Relaxed structures from a DFT study of an O vacancy holding one H in amorphous InGaZnO4 of low density (4.75 g/cm³)

They can include metastable forms and reference structures, such as a clean host or a free molecule. Learned potentials proposed many of the starting structures, and made any amorphous part.

A periodic cell (24 Ga, 1 H, 24 In, 95 O and 24 Zn atoms, charge -1), relaxed in HSE06:
168
Lattice="13.9776 0 0 0 13.9776 0 0 0 13.9776" pbc="T T T"
O 9.838 2.704 0.001
In 5.819 4.04 0.014
O 12.783 3.061 0.241
In 0.482 4.479 0.19
O 13.336 10.171 0.202
O 13.224 0.365 0.332
O 2.127 1.332 0.298
O 10.529 12.572 0.287
Zn 3.937 0.531 0.406
O 2.318 5.7 0.406
O 10.639 5.339 0.548
O 10.207 9.587 0.649
Ga 10.612 7.739 0.733
Ga 8.844 5.607 0.877
O 8.739 7.421 0.909
In 11.656 10.947 1.149
O 7.516 11.511 1.115
In 5.292 7.489 1.391
Ga 12.838 1.726 1.55
O 6.307 9.21 1.544
In 8.365 9.51 1.482
Zn 10.571 3.649 1.565
O 0.319 7.507 1.591
O 3.373 8.307 1.611
Ga 2.055 6.995 1.667
In 0.865 11.896 1.795
O 5.778 3.55 2.042
O 4.192 11.353 1.966
O 4.668 0.619 2.102
Ga 5.986 11.005 2.056
O 0.259 4.707 2.249
O 12.901 12.371 2.213
Zn 1.812 1.262 2.316
O 11.348 7.341 2.38
O 2.886 2.894 2.551
O 8.764 4.763 2.584
Ga 3.199 9.895 2.625
O 2 13.374 2.587
O 11.5 2.436 2.667
O 1.409 10.164 2.792
O 0.057 1.754 2.886
Ga 4.647 2.312 2.876
In 13.106 6.431 3.016
O 5.609 6.358 3.095
O 11.853 10.15 3.114
Zn 3.808 13.1 3.097
Ga 1.841 4.221 3.249
Zn 6.867 4.646 3.225
O 2.454 6.066 3.233
O 8.918 9.659 3.474
O 6.222 11.018 3.901
Ga 12.477 11.706 3.878
In 10.853 8.626 4.013
Ga 4.079 5.977 4.123
In 12.984 3.03 4.154
O 12.056 4.985 4.283
In 9.959 5.163 4.314
O 3.806 9.604 4.299
Zn 0.418 9.455 4.448
O 5.143 2.07 4.593
O 13.148 7.843 4.615
O 11.032 12.565 4.57
O 0.883 3.78 4.74
Ga 7.628 10.151 4.666
O 9.667 7.085 4.786
O 3.617 4.39 4.873
O 13.793 11.212 5.042
O 4.031 12.981 4.989
O 6.735 5.031 5.155
Zn 6.369 7.001 5.17
In 4.65 11.104 5.451
O 4.483 6.96 5.587
Zn 5.245 3.647 5.657
O 9.337 3.747 5.654
Zn 3.312 8.38 5.719
O 7.214 8.634 5.671
Zn 10.062 11.354 5.67
Zn 4.865 0.547 5.773
O 8.189 11.469 5.846
O 10.494 9.488 5.997
Zn 2.052 4.494 6.054
O 1.386 8.598 6.125
Zn 11.69 13.409 6.089
O 12.177 2.852 6.168
O 13.509 13.952 6.184
O 6.722 0.333 6.34
Zn 12.42 4.744 6.463
In 9.007 8.026 6.537
Zn 0.447 12.336 6.47
Zn 10.137 2.386 6.673
In 13.47 7.423 6.695
O 0.29 5.465 6.933
Ga 7.252 12.649 6.894
In 7.794 4.398 6.956
O 3.695 9.829 7.067
O 5.779 11.576 7.175
O 10.803 0.71 7.298
O 11.625 6.247 7.29
O 5.963 3.475 7.498
O 8.555 6.2 7.453
O 10.798 11.935 7.495
In 12.983 1.43 7.557
Ga 1.905 9.625 7.606
O 4.457 1.322 7.678
O 13.106 9.056 7.811
O 1.411 11.404 7.804
O 2.704 4.48 7.856
In 6.821 1.45 8.094
In 11.223 9.853 8.081
O 0.569 2.624 8.195
O 8.588 2.76 8.192
Zn 3.997 3.182 8.266
O 8.147 13.422 8.321
Ga 0.947 4.455 8.416
Ga 9.952 13.349 8.387
Ga 10.174 6.367 8.474
O 9.921 8.246 8.452
Zn 4.67 10.855 8.482
O 13.425 0.08 9.11
H 11.112 2.688 9.176
O 1.543 8.84 9.229
O 2.57 13.691 9.308
Ga 4.083 0.735 9.396
Zn 13.831 9.792 9.549
Ga 2.135 11.919 9.515
Ga 9.757 3.374 9.679
In 1.097 1.189 9.81
O 9.857 5.17 9.758
O 12.093 10.599 9.815
O 5.875 0.772 9.93
O 0.225 5.071 9.941
O 3.627 11.003 9.953
O 3.196 2.262 10.055
O 10.516 13.435 10.096
In 12.468 12.591 10.199
O 0.629 11.539 10.491
In 13.459 3.263 10.908
Zn 2.142 8.306 10.937
O 9.007 2.524 11.178
Zn 9.578 0.529 11.405
Zn 1.116 5.654 11.512
O 2.797 6.629 11.618
O 1.394 0.774 11.815
O 11.709 4.056 11.839
In 6.333 0.728 11.966
In 2.861 2.319 12.231
O 0.829 9.026 12.156
O 12.73 12.447 12.246
O 11.239 0.963 12.381
O 1.261 3.77 12.371
In 0.322 11.046 12.511
O 8.081 13.719 12.454
O 4.387 0.734 12.588
O 4.112 3.94 12.806
Zn 11.745 5.711 12.815
Ga 8.457 3.131 12.858
O 6.786 2.422 13.036
Ga 11.403 2.676 12.987
Ga 3.553 5.702 13.012
O 13.77 6.055 12.955
O 11.625 7.599 13.218
Ga 11.814 13.528 13.373
Ga 0.947 0.164 13.451
O 7.81 4.739 13.628
In 13.617 8.117 13.632
O 1.342 12.359 13.778
O 5.162 6.155 13.859
Zn 8.599 12.654 13.97

A periodic cell (24 Ga, 24 In, 96 O and 24 Zn atoms), relaxed in r2SCAN:
168
Lattice="13.9776 0 0 0 13.9776 0 0 0 13.9776" pbc="T T T"
In 0.427 4.514 0.007
O 2.063 1.492 0.227
O 12.829 3.058 0.197
O 13.387 10.239 0.199
O 2.26 5.694 0.289
O 10.465 12.618 0.258
O 13.109 0.376 0.401
Zn 3.889 0.647 0.366
O 10.615 5.371 0.448
Ga 10.582 7.798 0.679
O 10.212 9.65 0.654
Ga 8.816 5.666 0.793
O 8.705 7.483 0.846
O 7.492 11.577 1.128
In 11.655 11.025 1.151
In 5.294 7.52 1.367
Zn 10.477 3.695 1.543
O 0.324 7.565 1.503
O 3.348 8.333 1.528
In 8.353 9.577 1.491
Ga 12.79 1.79 1.575
Ga 2.051 6.991 1.587
O 6.292 9.257 1.579
In 0.854 11.969 1.78
O 4.636 0.649 2.048
O 5.792 3.557 1.995
O 4.174 11.389 1.967
O 0.254 4.753 2.117
Ga 5.973 11.053 2.107
Zn 1.813 1.347 2.311
O 11.274 7.35 2.333
O 12.888 12.438 2.253
O 2.908 2.94 2.501
O 8.78 4.782 2.492
O 2.01 13.468 2.511
Ga 3.188 9.906 2.588
O 11.478 2.548 2.665
O 1.395 10.221 2.754
O 0.04 1.776 2.894
Ga 4.665 2.332 2.869
In 13.083 6.478 2.898
O 5.649 6.361 3.042
Ga 1.814 4.272 3.104
O 2.53 6.051 3.145
O 11.863 10.219 3.114
Zn 3.802 13.132 3.079
Zn 6.871 4.672 3.188
O 8.916 9.745 3.49
Ga 12.488 11.749 3.922
In 10.833 8.688 3.984
O 6.209 11.064 3.96
Ga 4.145 5.96 4.102
In 13.019 3.096 4.17
In 9.993 5.247 4.194
O 12.104 5.06 4.251
Zn 0.39 9.532 4.346
O 3.798 9.576 4.253
O 13.041 7.955 4.46
O 5.137 1.995 4.577
O 0.956 3.844 4.656
Ga 7.637 10.208 4.72
O 11.095 12.653 4.687
O 9.649 7.141 4.768
O 3.767 4.384 4.916
O 3.933 12.953 4.974
O 6.846 5.093 5.107
O 13.828 11.299 5.099
Zn 6.426 7.032 5.161
O 4.517 7.015 5.533
In 4.56 11.081 5.478
O 9.527 3.788 5.57
Zn 5.303 3.53 5.737
Zn 3.24 8.349 5.659
O 7.247 8.668 5.713
Zn 4.598 0.587 5.827
Zn 10.104 11.462 5.816
O 1.296 8.547 5.921
O 8.2 11.522 5.928
Zn 2.138 4.508 5.969
O 10.543 9.552 6.008
Zn 11.925 13.676 5.968
O 12.313 2.876 6.21
Zn 12.316 4.777 6.421
O 13.664 0.16 6.47
In 13.34 7.471 6.491
In 9.063 8.059 6.565
Zn 0.441 12.408 6.588
O 6.284 0.164 6.691
Zn 10.325 2.455 6.658
O 0.211 5.561 6.742
In 7.981 4.421 6.85
O 3.445 9.793 7.018
Ga 7.108 12.547 7.01
O 11.586 6.331 7.183
O 10.883 0.712 7.275
O 6.37 3.223 7.292
O 5.74 11.304 7.279
O 3.753 1.376 7.494
O 8.617 6.231 7.527
Ga 1.528 9.521 7.493
O 10.905 11.903 7.631
O 13.267 9.094 7.73
O 2.546 4.525 7.827
In 12.946 1.585 7.932
O 1.333 11.333 7.904
In 7.176 1.459 8.089
In 11.361 9.863 8.082
O 8.986 2.797 8.208
O 8.219 13.484 8.224
Zn 2.579 2.681 8.304
Ga 0.813 4.859 8.328
Ga 10.024 13.377 8.331
Ga 10.245 6.413 8.504
O 10.029 8.29 8.487
Zn 4.626 10.347 8.453
O 0.492 2.944 8.694
Ga 4.188 0.676 9.138
O 1.467 8.65 9.133
O 13.497 0.053 9.296
O 11.79 2.743 9.357
O 3.143 13.143 9.406
Ga 2.342 11.468 9.506
Ga 10.065 3.402 9.709
O 5.908 0.901 9.78
O 10.171 5.208 9.809
O 0.059 5.47 9.848
Zn 13.807 9.351 9.83
O 12.299 10.5 9.892
O 3.583 10.206 10.034
O 2.894 1.771 10.069
O 10.465 13.437 10.09
In 1.374 0.116 10.172
In 12.355 12.541 10.181
In 13.371 3.553 10.555
O 1.027 11.975 10.689
Zn 2.517 8.583 10.751
O 9.133 2.584 11.142
Zn 9.559 0.586 11.389
Zn 1.084 5.947 11.388
O 2.789 6.833 11.593
O 0.667 9.135 11.823
In 6.238 0.791 11.874
O 0.878 1.077 11.884
O 11.807 4.075 11.85
O 1.083 3.881 12.013
In 2.684 2.391 12.152
O 12.668 12.442 12.228
O 11.268 0.997 12.307
O 8.023 13.794 12.405
O 4.27 0.815 12.525
In 0.324 11.143 12.492
O 4.009 3.987 12.696
Ga 8.461 3.171 12.796
Zn 11.716 5.777 12.758
O 6.756 2.495 12.897
Ga 3.531 5.784 12.918
O 13.75 6.173 12.856
Ga 11.427 2.692 12.97
O 11.591 7.671 13.154
Ga 11.755 13.563 13.344
Ga 0.814 0.294 13.527
In 13.6 8.21 13.527
O 7.78 4.764 13.572
O 5.123 6.174 13.817
O 1.309 12.503 13.761
O 9.838 2.721 13.936
In 5.759 4.062 13.925
Zn 8.524 12.717 13.936

A periodic cell (24 Ga, 1 H, 24 In, 95 O and 24 Zn atoms, charge +1), relaxed in r2SCAN:
168
Lattice="13.9776 0 0 0 13.9776 0 0 0 13.9776" pbc="T T T"
In 5.844 4.075 0.018
Zn 8.611 12.662 0.037
O 13.219 0.356 0.244
O 2.166 1.32 0.224
O 12.8 3.061 0.221
In 0.54 4.446 0.224
O 13.464 10.24 0.285
O 10.54 12.671 0.3
Zn 3.978 0.493 0.359
O 2.362 5.662 0.491
O 10.683 5.367 0.558
O 10.274 9.643 0.701
Ga 10.661 7.793 0.764
Ga 8.877 5.628 0.897
O 8.795 7.451 0.859
O 7.559 11.512 1.142
In 11.693 11.027 1.185
In 5.279 7.504 1.317
Zn 10.899 3.677 1.374
Ga 12.849 1.654 1.523
In 8.39 9.505 1.483
O 0.323 7.536 1.577
O 3.364 8.347 1.556
O 6.327 9.207 1.576
Ga 2.065 7.029 1.661
In 0.851 11.848 1.65
O 5.735 3.583 2.047
O 4.218 11.364 1.953
O 4.655 0.611 2.068
Ga 6.01 11.012 2.06
Zn 1.83 1.244 2.241
O 12.927 12.457 2.224
O 0.223 4.662 2.304
O 11.35 7.348 2.432
O 2 13.344 2.433
O 2.854 2.9 2.467
O 11.533 2.449 2.63
O 8.653 4.921 2.612
Ga 3.226 9.907 2.608
Ga 4.613 2.312 2.825
O 1.437 10.198 2.793
O 0.071 1.668 2.858
In 13.154 6.455 3.024
Zn 3.775 13.088 3.05
O 5.551 6.428 3.091
Zn 6.789 4.711 3.192
O 11.909 10.236 3.197
Ga 1.883 4.23 3.269
O 2.363 6.141 3.278
O 8.973 9.604 3.489
O 6.28 11.06 3.905
Ga 12.552 11.816 3.912
In 13.039 3.045 4.087
Ga 4.019 6.038 4.108
In 10.918 8.663 4.068
In 9.965 5.17 4.212
O 12.084 5.023 4.349
O 3.88 9.571 4.262
Zn 0.468 9.563 4.409
O 5.042 2.058 4.564
O 13.243 7.906 4.609
O 0.923 3.714 4.749
Ga 7.682 10.166 4.651
O 11.195 12.704 4.746
O 3.554 4.403 4.779
O 3.973 12.969 4.945
O 9.923 7.038 4.991
O 6.664 5.048 5.118
Zn 6.32 7.028 5.107
O 13.884 11.335 5.081
In 4.678 11.112 5.412
Zn 5.168 3.65 5.583
O 9.295 3.728 5.567
O 4.464 6.903 5.641
O 7.205 8.63 5.626
Zn 4.845 0.514 5.703
Zn 3.403 8.401 5.716
Zn 10.146 11.434 5.703
O 8.264 11.481 5.832
O 10.462 9.538 6.043
O 12.186 2.827 6.076
Zn 2.06 4.449 6.054
O 1.487 8.704 6.112
O 6.725 0.353 6.216
Zn 11.864 13.394 6.342
Zn 10.211 2.338 6.361
Zn 12.372 4.793 6.378
In 8.95 8.007 6.548
In 13.803 7.467 6.618
Zn 0.498 12.378 6.552
In 7.717 4.35 6.834
Ga 7.264 12.677 6.793
O 0.283 5.444 6.89
O 13.531 13.956 6.998
O 3.81 9.825 7.069
O 5.798 11.628 7.133
O 10.701 0.777 7.334
O 5.88 3.442 7.416
O 8.439 6.14 7.49
Ga 2.052 9.656 7.649
O 10.847 11.953 7.593
O 4.461 1.232 7.689
O 1.505 11.405 7.811
In 12.681 1.726 7.884
O 2.682 4.444 7.857
O 11.567 5.574 7.93
O 13.073 8.844 7.868
In 6.733 1.387 8.035
In 11.228 9.754 8.052
O 8.436 2.777 8.233
Zn 3.995 3.128 8.219
O 8.075 13.449 8.282
O 0.543 2.635 8.4
Ga 0.943 4.479 8.443
O 9.911 8.132 8.431
Ga 9.87 13.357 8.376
Ga 9.972 6.275 8.544
Zn 4.714 10.96 8.473
O 1.581 8.797 9.203
Ga 4.119 0.69 9.443
O 2.569 13.67 9.356
Ga 2.131 11.89 9.537
In 12.027 4.164 9.627
Zn 13.829 9.605 9.603
O 13.099 0.457 9.754
In 1.226 1.241 9.763
Ga 9.18 3.396 9.767
O 13.973 5.132 9.83
O 12.082 10.409 9.822
O 9.763 5.085 9.945
O 3.646 11.006 9.932
O 5.899 0.77 9.955
O 3.207 2.248 10.031
O 10.451 13.361 10.087
In 12.345 12.4 10.173
O 0.536 11.591 10.407
H 12.646 0.856 10.53
Zn 2.05 8.123 10.905
O 8.85 2.403 11.235
Zn 9.594 0.464 11.427
Zn 0.911 5.425 11.472
O 2.626 6.485 11.596
O 11.735 4.164 11.746
O 1.197 1.004 11.767
In 6.369 0.738 11.997
O 0.647 9.013 11.957
O 11.428 0.985 12.116
O 12.574 12.306 12.227
In 2.894 2.34 12.254
In 0.277 11.045 12.444
O 4.373 0.69 12.522
O 1.46 3.842 12.462
O 8.131 13.72 12.49
O 4.218 3.917 12.731
Ga 11.594 2.691 12.792
Zn 11.786 5.738 12.86
Ga 8.499 3.023 13.021
Ga 3.465 5.601 12.979
O 13.766 6.035 13.01
O 6.824 2.333 13.228
O 11.643 7.641 13.231
Ga 11.799 13.556 13.286
Ga 0.953 0.205 13.373
In 13.642 8.129 13.616
O 1.345 12.397 13.622
O 7.88 4.687 13.663
O 5.117 6.149 13.802
O 10.051 2.64 13.866

A periodic cell (24 Ga, 1 H, 24 In, 95 O and 24 Zn atoms, charge +1), relaxed in HSE06:
168
Lattice="13.9776 0 0 0 13.9776 0 0 0 13.9776" pbc="T T T"
In 5.838 4.08 0.013
Zn 8.615 12.657 0.04
O 2.168 1.307 0.227
O 12.79 3.075 0.205
In 0.525 4.48 0.208
O 13.217 0.373 0.256
O 13.425 10.226 0.264
O 10.549 12.655 0.3
Zn 3.966 0.471 0.36
O 2.351 5.693 0.457
O 10.68 5.373 0.551
O 10.262 9.642 0.708
Ga 10.659 7.797 0.755
Ga 8.882 5.631 0.896
O 8.799 7.45 0.855
O 7.554 11.5 1.14
In 11.692 11.009 1.185
In 5.27 7.502 1.305
Zn 10.879 3.673 1.366
Ga 12.856 1.69 1.516
O 6.322 9.199 1.528
In 8.379 9.498 1.463
O 0.323 7.528 1.565
O 3.37 8.345 1.58
Ga 2.064 7.032 1.651
In 0.857 11.882 1.673
O 4.224 11.363 1.943
O 5.744 3.584 2.033
Ga 6.009 10.993 2.049
O 4.662 0.618 2.063
Zn 1.833 1.255 2.25
O 12.927 12.428 2.225
O 0.225 4.693 2.278
O 11.361 7.37 2.423
O 2.865 2.908 2.479
O 2.009 13.356 2.459
O 11.545 2.465 2.631
O 8.682 4.918 2.615
Ga 3.219 9.921 2.601
O 0.076 1.709 2.848
Ga 4.625 2.316 2.818
O 1.431 10.211 2.76
In 13.148 6.468 3.022
O 5.56 6.42 3.065
Zn 3.793 13.096 3.053
Ga 1.872 4.239 3.245
Zn 6.809 4.706 3.181
O 2.389 6.125 3.248
O 11.871 10.239 3.205
O 8.938 9.582 3.47
O 6.258 11.009 3.895
Ga 12.541 11.808 3.914
In 10.866 8.669 4.041
In 13.037 3.056 4.09
Ga 4.037 6.026 4.082
In 9.96 5.161 4.235
O 12.072 5.025 4.345
O 3.818 9.635 4.281
Zn 0.481 9.572 4.399
O 5.06 2.067 4.554
O 13.3 7.889 4.602
O 0.912 3.753 4.729
Ga 7.673 10.155 4.652
O 11.196 12.697 4.749
O 3.567 4.412 4.785
O 3.997 12.977 4.95
O 9.916 7.036 4.976
O 6.683 5.046 5.113
Zn 6.325 7.021 5.116
O 13.887 11.34 5.069
In 4.684 11.128 5.421
Zn 5.178 3.656 5.579
O 9.293 3.724 5.584
O 4.464 6.921 5.598
O 7.227 8.619 5.635
Zn 4.859 0.533 5.703
Zn 3.415 8.42 5.713
Zn 10.127 11.433 5.702
O 8.245 11.505 5.789
Zn 2.067 4.454 6.04
O 10.443 9.528 6.034
O 12.201 2.817 6.069
O 1.504 8.713 6.139
O 6.727 0.359 6.247
Zn 10.239 2.329 6.343
Zn 12.371 4.788 6.394
Zn 11.849 13.389 6.352
In 8.961 7.987 6.547
Zn 0.52 12.379 6.545
In 13.837 7.476 6.604
In 7.713 4.346 6.84
Ga 7.268 12.678 6.801
O 0.267 5.453 6.903
O 13.525 13.948 6.983
O 3.832 9.821 7.083
O 5.809 11.621 7.134
O 10.704 0.773 7.345
O 5.877 3.454 7.415
O 8.438 6.131 7.487
O 10.819 11.938 7.58
O 4.468 1.245 7.716
Ga 2.082 9.661 7.667
O 2.67 4.434 7.849
O 1.511 11.403 7.827
In 12.699 1.714 7.882
O 13.047 8.813 7.852
O 11.529 5.533 7.951
In 11.219 9.742 8.037
In 6.721 1.389 8.052
O 8.388 2.79 8.269
Zn 4.003 3.147 8.25
O 8.082 13.437 8.285
O 0.567 2.602 8.398
Ga 0.938 4.455 8.433
O 9.907 8.124 8.425
Ga 9.874 13.347 8.382
Zn 4.75 10.92 8.489
Ga 9.955 6.266 8.564
O 1.584 8.805 9.21
O 2.58 13.667 9.389
Ga 4.123 0.698 9.462
Zn 13.833 9.628 9.546
In 12.03 4.131 9.623
Ga 2.142 11.885 9.556
O 13.118 0.43 9.757
In 1.238 1.234 9.777
Ga 9.104 3.426 9.797
O 13.975 5.084 9.83
O 12.091 10.43 9.777
O 3.659 11.003 9.935
O 5.902 0.772 9.97
O 9.713 5.091 9.963
O 3.211 2.247 10.053
O 10.459 13.35 10.09
In 12.345 12.395 10.205
O 0.55 11.572 10.43
H 12.664 0.843 10.517
Zn 2.071 8.15 10.928
O 8.845 2.408 11.252
Zn 9.587 0.453 11.431
Zn 0.924 5.415 11.462
O 2.642 6.477 11.566
O 11.705 4.154 11.729
O 1.199 1.016 11.776
In 6.364 0.737 12.007
O 0.716 9.02 12.033
O 11.412 0.977 12.142
O 12.598 12.317 12.24
In 2.894 2.343 12.269
O 4.379 0.694 12.527
O 1.466 3.843 12.481
In 0.288 11.037 12.465
O 8.113 13.716 12.493
O 4.216 3.918 12.737
Ga 11.575 2.692 12.789
Zn 11.774 5.74 12.841
Ga 8.486 3.025 13.029
Ga 3.468 5.606 12.962
O 13.754 6.04 12.985
O 6.812 2.342 13.216
O 11.645 7.646 13.229
Ga 11.807 13.553 13.304
Ga 0.945 0.21 13.375
In 13.638 8.128 13.616
O 1.326 12.402 13.645
O 7.872 4.685 13.679
O 5.113 6.153 13.796
O 10.037 2.642 13.867

A periodic cell (24 Ga, 1 H, 24 In, 95 O and 24 Zn atoms, charge +1), relaxed in r2SCAN:
168
Lattice="13.9776 0 0 0 13.9776 0 0 0 13.9776" pbc="T T T"
In 5.803 4.057 0.044
Zn 8.604 12.606 0.016
O 12.756 3.046 0.244
In 0.5 4.426 0.244
O 13.431 10.18 0.225
O 10.54 12.581 0.216
O 13.174 0.335 0.262
O 2.12 1.305 0.258
Zn 3.944 0.516 0.388
O 2.319 5.647 0.511
O 10.634 5.367 0.577
O 10.246 9.588 0.711
Ga 10.625 7.733 0.797
Ga 8.823 5.611 0.912
O 8.748 7.431 0.907
In 11.684 10.962 1.143
O 7.558 11.492 1.153
In 5.268 7.495 1.342
Zn 10.822 3.665 1.4
Ga 12.806 1.644 1.536
In 8.374 9.484 1.518
O 0.299 7.525 1.579
O 3.349 8.338 1.569
O 6.307 9.203 1.609
Ga 2.044 7.023 1.677
In 0.866 11.874 1.704
O 4.222 11.376 1.978
O 4.648 0.625 2.089
O 5.72 3.59 2.077
Ga 6.013 11.012 2.087
O 12.904 12.386 2.209
Zn 1.802 1.25 2.281
O 0.205 4.645 2.33
O 2.847 2.893 2.51
O 11.298 7.275 2.472
O 1.994 13.357 2.517
O 8.632 4.887 2.625
Ga 3.233 9.905 2.614
O 11.497 2.446 2.651
O 1.44 10.188 2.787
O 0.032 1.664 2.869
Ga 4.61 2.317 2.866
In 13.137 6.442 3.033
O 5.544 6.431 3.119
O 11.952 10.101 3.124
Zn 3.79 13.105 3.081
Zn 6.772 4.716 3.232
Ga 1.874 4.232 3.29
O 2.363 6.131 3.295
O 8.983 9.606 3.515
O 6.312 11.077 3.926
Ga 12.518 11.681 3.871
In 13.025 3.068 4.091
Ga 4.019 6.044 4.143
In 10.892 8.636 4.09
In 9.956 5.189 4.209
O 3.894 9.585 4.267
O 12.074 5.025 4.377
Zn 0.458 9.505 4.372
O 5.074 2.073 4.6
O 13.252 7.869 4.626
O 11.069 12.553 4.582
Ga 7.718 10.197 4.691
O 0.919 3.705 4.77
O 3.562 4.412 4.831
O 9.895 7.037 5.024
O 4.01 12.989 4.973
O 13.81 11.225 5.077
O 6.655 5.073 5.157
Zn 6.324 7.06 5.15
In 4.707 11.126 5.417
Zn 5.186 3.663 5.629
O 9.31 3.792 5.606
Zn 4.867 0.534 5.748
O 4.459 6.936 5.662
Zn 3.396 8.434 5.731
O 7.227 8.658 5.663
Zn 10.219 11.396 5.845
Zn 11.818 13.688 5.795
O 8.323 11.501 5.869
O 12.19 2.857 6.115
Zn 2.046 4.459 6.074
O 1.475 8.72 6.123
O 10.533 9.497 6.098
O 13.589 0.06 6.289
O 6.737 0.347 6.308
Zn 12.33 4.829 6.408
Zn 0.476 12.369 6.461
Zn 10.18 2.455 6.557
In 13.807 7.478 6.635
In 8.967 8.022 6.602
In 7.734 4.399 6.875
O 0.258 5.45 6.906
Ga 7.314 12.674 6.855
O 3.78 9.886 7.058
O 5.862 11.592 7.136
O 10.798 0.736 7.169
O 5.912 3.469 7.474
O 8.408 6.193 7.547
In 12.918 1.527 7.608
Ga 2.023 9.701 7.646
O 4.453 1.292 7.689
O 10.905 11.886 7.686
O 1.435 11.447 7.801
O 2.645 4.452 7.887
O 11.495 5.523 7.98
O 13.073 8.723 8.013
In 6.765 1.444 8.075
In 11.269 9.722 8.148
O 8.558 2.75 8.171
Zn 3.981 3.162 8.244
Ga 9.985 13.375 8.237
O 8.194 13.428 8.318
O 0.43 2.689 8.486
Ga 0.904 4.509 8.461
O 9.91 8.146 8.502
Zn 4.766 10.944 8.466
Ga 9.924 6.284 8.644
O 1.642 8.804 9.2
O 13.267 0.26 9.284
O 2.575 13.688 9.333
Ga 4.096 0.728 9.43
Ga 2.194 11.905 9.505
Ga 9.413 3.345 9.726
In 12.011 4.15 9.668
Zn 13.852 9.467 9.744
In 1.141 1.196 9.793
O 13.925 5.15 9.851
O 12.169 10.446 9.876
O 3.7 11.022 9.915
H 11.256 0.487 9.981
O 5.883 0.787 9.952
O 3.148 2.252 10.042
O 9.645 5.13 10.03
In 12.677 12.413 10.043
O 10.595 13.745 9.992
O 0.679 11.558 10.464
Zn 2.079 8.089 10.885
O 8.793 2.433 11.203
Zn 9.48 0.561 11.55
Zn 0.875 5.404 11.495
O 2.596 6.461 11.62
O 1.166 0.962 11.791
O 11.73 4.152 11.784
O 0.576 8.972 11.866
In 6.32 0.75 12.003
O 12.662 12.383 12.128
O 11.295 0.976 12.197
In 2.846 2.324 12.257
O 4.334 0.693 12.546
O 1.404 3.814 12.476
In 0.288 11.027 12.461
O 8.06 13.653 12.469
Ga 11.544 2.683 12.824
O 4.169 3.896 12.768
Zn 11.736 5.723 12.872
Ga 8.451 3.096 12.96
Ga 3.436 5.587 13.011
O 13.732 6.016 13.026
O 6.804 2.341 13.219
Ga 11.798 13.517 13.243
O 11.6 7.614 13.251
Ga 0.91 0.185 13.401
In 13.608 8.096 13.59
O 7.813 4.721 13.657
O 1.326 12.38 13.675
O 5.078 6.137 13.833
O 9.974 2.695 13.863
